Relaxed structures: AlAs/InP on In0.48Ga0.52As(001)

Each layer is strained to the substrate's lattice, and an alloy is one quasirandom cell.

Bulk AlAs, strained in its (001) plane (AlAs), relaxed in r2SCAN+rVV10:
{"group": "I-4m2", "cell": {"a": 4.144, "c": 5.466}, "sites": [["Al", "2d", 0, 0.5, 0.75], ["As", "2b", 0, 0, 0.5]]}

Bulk InP, strained in its (001) plane (InP), relaxed in r2SCAN+rVV10:
{"group": "I-4m2", "cell": {"a": 4.144, "c": 5.914}, "sites": [["In", "2d", 0, 0.5, 0.75], ["P", "2b", 0, 0, 0.5]]}

A superlattice of the two layers (6 Al, 6 As, 6 In and 6 P atoms), relaxed in r2SCAN:
24
Lattice="4.1437 0 0 0 4.1437 0 0 0 34.1487" pbc="T T T"
Al 0 0 0.683
As 2.072 0 2.045
Al 2.072 2.072 3.41
As 0 2.072 4.778
Al 0 0 6.145
As 2.072 0 7.512
Al 2.072 2.072 8.878
As 0 2.072 10.244
Al 0 0 11.611
As 2.072 0 12.977
Al 2.072 2.072 14.345
As 0 2.072 15.688
In 0 0 17.285
P 2.072 0 18.765
In 2.072 2.072 20.247
P 0 2.072 21.726
In 0 0 23.206
P 2.072 0 24.686
In 2.072 2.072 26.166
P 0 2.072 27.647
In 0 0 29.127
P 2.072 0 30.608
In 2.072 2.072 32.089
P 0 2.072 33.587
